Relaxed surfaces of MgLi5Hf18N24 (P-3m1)

Miller indices refer to the conventional cell with roughly a = 6.3 Å, c = 15.4 Å. A slab's termination, or an adsorbate's site, needn't be the most stable one. Unless it was free, the lattice is the bulk crystal's, which may come from another functional.

A (10-12) slab (54 Hf, 15 Li, 3 Mg and 72 N atoms), relaxed in PBEsol with the first 48 atoms held:
144
Lattice="6.2784 0 0 0 18.8264 0 0 0 26.1365" pbc="T T F"
Hf 1.584 4.674 11.941
Hf 4.695 4.674 11.941
N 3.139 9.4 11.938
Hf 1.566 1.55 11.958
Hf 4.712 1.55 11.958
N 0 3.117 11.959
N 3.139 3.13 11.975
N 0 6.268 11.994
N 3.139 6.259 11.962
Hf 1.57 7.834 11.966
Hf 4.709 7.834 11.966
N 0 9.409 11.971
Hf 1.556 10.994 11.992
Hf 4.723 10.994 11.992
N 0 12.539 11.958
N 3.139 12.551 11.974
Hf 1.573 14.119 11.975
Hf 4.705 14.119 11.975
N 0 15.682 11.969
N 3.139 15.679 11.964
Hf 1.57 17.247 11.966
Hf 4.709 17.247 11.966
N 0 18.816 11.968
N 3.139 18.813 11.964
N 1.574 1.564 14.187
N 4.704 1.564 14.187
Hf 0 3.089 14.18
Li 3.139 3.112 14.176
N 1.551 4.716 14.188
N 4.727 4.716 14.188
Mg 0 6.264 14.186
Hf 3.139 6.264 14.186
N 1.551 7.811 14.184
N 4.727 7.811 14.184
Hf 0 9.438 14.192
Li 3.139 9.415 14.196
N 1.574 10.964 14.184
N 4.704 10.964 14.184
Li 0 12.557 14.198
Hf 3.139 12.552 14.19
N 1.568 14.107 14.186
N 4.71 14.107 14.186
Hf 0 15.677 14.186
Li 3.139 15.677 14.186
N 1.568 17.247 14.185
N 4.71 17.247 14.185
Li 0 18.797 14.173
Hf 3.139 18.802 14.182
N 3.139 15.682 7.346
N 0 18.815 7.345
N 3.139 3.123 7.353
N 0 6.264 7.361
N 3.139 9.405 7.423
N 0 12.544 7.352
N 0 3.123 7.505
N 3.139 6.261 7.486
N 0 9.405 7.483
N 3.139 12.546 7.502
N 0 15.682 7.515
N 3.139 18.816 7.515
Hf 1.568 1.557 7.645
Hf 4.71 1.557 7.645
Hf 1.573 4.689 7.644
Hf 4.706 4.689 7.644
Hf 1.559 7.818 7.633
Hf 4.719 7.818 7.633
Hf 1.558 10.989 7.633
Hf 4.721 10.989 7.633
Hf 1.572 14.119 7.646
Hf 4.706 14.119 7.646
Hf 1.569 17.248 7.647
Hf 4.709 17.248 7.647
N 1.573 1.555 9.684
N 4.706 1.555 9.684
N 1.563 4.698 9.689
N 4.716 4.698 9.689
N 1.585 7.853 9.686
N 4.694 7.853 9.686
N 1.59 10.959 9.683
N 4.688 10.959 9.683
N 1.566 14.109 9.686
N 4.713 14.109 9.686
N 1.57 17.246 9.684
N 4.709 17.246 9.684
Hf 0 3.121 9.78
Li 3.139 3.109 9.8
Li 0 6.248 9.81
Hf 3.139 6.236 9.776
Hf 0 9.407 9.783
Mg 3.139 9.41 9.775
Li 0 12.563 9.816
Hf 3.139 12.576 9.789
Hf 0 15.681 9.788
Li 3.139 15.689 9.815
Li 0 18.812 9.809
Hf 3.139 18.814 9.786
N 0 6.259 16.344
Hf 1.56 1.528 16.4
Hf 4.719 1.528 16.4
N 3.139 3.13 16.376
Hf 1.572 4.692 16.437
Hf 4.707 4.692 16.437
N 3.139 9.4 16.35
Hf 1.568 10.987 16.427
Hf 4.711 10.987 16.427
N 0 12.54 16.351
Hf 1.57 14.11 16.411
Hf 4.709 14.11 16.411
N 3.139 15.674 16.35
Hf 1.572 17.231 16.403
Hf 4.707 17.231 16.403
N 0 18.817 16.365
N 0 3.115 16.478
N 3.139 6.274 16.487
Hf 1.581 7.862 16.454
Hf 4.698 7.862 16.454
N 0 9.417 16.49
N 3.139 12.547 16.487
N 0 15.672 16.483
N 3.139 18.798 16.479
Li 0 6.264 18.533
N 1.578 7.81 18.544
N 4.7 7.81 18.544
Li 3.139 9.426 18.519
N 1.56 10.958 18.544
N 4.718 10.958 18.544
Li 0 12.55 18.509
N 1.572 14.106 18.542
N 4.706 14.106 18.542
Li 3.139 15.663 18.503
N 1.573 17.253 18.54
N 4.705 17.253 18.54
Li 0 18.8 18.521
N 1.589 1.597 18.559
N 4.689 1.597 18.559
Hf 0 3.086 18.641
Mg 3.139 3.114 18.588
N 1.596 4.658 18.557
N 4.682 4.658 18.557
Hf 3.139 12.582 18.643
Hf 0 15.656 18.635
Hf 3.139 18.71 18.635
Hf 3.139 6.341 18.657
Hf 0 9.479 18.655

A (10-13) slab (54 Hf, 15 Li, 3 Mg and 72 N atoms), relaxed in PBEsol with the first 52 atoms held:
144
Lattice="6.2784 0 0 3.1392 22.411 0 0 0 26.1856" pbc="T T F"
N 3.139 10.974 11.223
N 4.707 22.184 11.229
N 7.85 22.184 11.229
N 6.278 10.977 11.256
Li 3.139 1.312 11.539
Hf 6.278 1.312 11.539
Hf 4.709 12.517 11.539
Hf 7.848 12.517 11.539
N 1.568 2.851 11.85
N 4.71 2.851 11.85
N 3.139 14.058 11.822
N 6.278 14.06 11.856
Li 6.278 4.373 12.145
Hf 3.139 4.376 12.154
Hf 4.723 15.61 12.19
Hf 7.834 15.61 12.19
N 1.574 5.932 12.474
N 4.704 5.932 12.474
N 3.139 17.139 12.48
N 6.278 17.13 12.463
Hf 6.278 7.428 12.769
Li 3.139 7.451 12.77
Hf 4.705 18.675 12.792
Hf 7.852 18.675 12.792
N 1.551 9.021 13.099
N 4.727 9.021 13.099
N 3.139 20.207 13.091
N 6.278 20.209 13.096
Hf 3.139 10.539 13.403
Mg 6.278 10.539 13.403
Hf 4.709 21.744 13.403
Hf 7.848 21.744 13.403
N 3.139 0.87 13.716
N 6.278 0.868 13.711
N 4.727 12.056 13.708
N 7.83 12.056 13.708
Hf 1.573 2.402 14.014
Hf 4.705 2.402 14.014
Li 3.139 13.626 14.037
Hf 6.278 13.649 14.038
N 3.139 3.938 14.327
N 6.278 3.947 14.344
N 4.704 15.146 14.333
N 7.853 15.146 14.333
Hf 1.556 5.467 14.616
Hf 4.723 5.467 14.616
Hf 3.139 16.701 14.652
Li 6.278 16.704 14.662
N 3.139 7.019 14.985
N 6.278 7.017 14.951
N 4.71 18.226 14.957
N 7.846 18.226 14.957
N 3.14 15.405 7.383
N 4.464 4.039 7.525
Hf 3.299 5.64 7.79
Li 6.112 5.481 7.902
Hf 4.663 16.545 7.937
Hf 7.894 16.546 7.934
N 6.274 18.18 7.895
N 1.502 6.798 8.153
N 4.715 6.934 8.216
N 3.135 18.089 8.215
Hf 6.321 8.418 8.462
Li 3.168 8.429 8.572
Hf 4.713 19.573 8.578
Hf 7.836 19.576 8.575
N 3.131 21.147 8.583
N 1.587 9.878 8.819
N 4.714 9.893 8.83
N 6.279 21.107 8.79
Hf 3.156 11.31 9.072
Li 6.281 11.361 9.134
Hf 1.575 0.183 9.207
Hf 4.699 0.19 9.209
N 3.102 1.708 9.261
N 6.288 1.727 9.359
Hf 4.701 3.324 9.355
N 4.703 12.947 9.421
N 7.856 12.943 9.423
Mg 3.137 14.413 9.436
Hf 6.282 14.287 9.611
Hf 1.54 3.229 9.816
N 6.304 4.771 9.913
N 3.134 4.858 9.894
N 4.682 16.053 9.935
N 7.874 16.051 9.934
Hf 1.571 6.356 10.26
Hf 4.716 6.381 10.35
Li 6.281 17.507 10.352
Hf 3.142 17.573 10.377
N 6.289 7.913 10.539
N 4.713 19.139 10.575
N 7.842 19.138 10.572
N 3.141 7.885 10.66
Hf 1.588 9.418 10.929
Hf 4.705 9.427 10.929
Li 3.135 20.641 11.001
Hf 6.271 20.644 11.002
Hf 1.582 8.556 15.238
Hf 4.707 8.562 15.236
Li 3.135 19.77 15.177
Hf 6.271 19.772 15.195
N 6.28 10.112 15.523
N 3.15 10.086 15.644
N 4.705 21.271 15.604
N 7.85 21.273 15.609
Hf 6.285 0.43 15.829
Li 3.14 0.456 15.805
Hf 7.873 11.634 15.847
Hf 4.704 11.655 15.931
N 1.557 1.941 16.265
N 4.719 1.944 16.267
N 3.16 13.224 16.264
N 6.272 13.151 16.299
Li 6.281 3.676 16.434
Hf 4.678 14.779 16.369
Hf 3.145 3.681 16.712
N 1.588 5.116 16.775
N 4.697 5.122 16.782
Hf 7.838 14.685 16.83
N 3.148 16.272 16.831
N 6.241 16.288 16.923
Hf 4.717 17.823 16.981
Hf 7.835 17.817 16.98
Mg 3.144 6.628 17.118
Hf 6.29 6.622 17.083
N 1.597 8.089 17.385
N 4.701 8.102 17.397
N 6.279 19.299 17.419
Li 6.315 9.542 17.628
N 3.132 19.266 17.575
Hf 4.684 20.83 17.588
Hf 7.865 20.827 17.591
Hf 3.185 9.625 17.722
N 1.571 11.07 17.97
N 4.642 11.212 18.039
N 3.135 22.328 18.065
N 6.276 22.302 18.133
Hf 1.662 1.419 18.208
Hf 4.617 1.417 18.208
Li 2.968 12.538 18.29
Hf 6.441 12.374 18.394
N 3.138 2.755 18.599
N 7.617 13.964 18.664
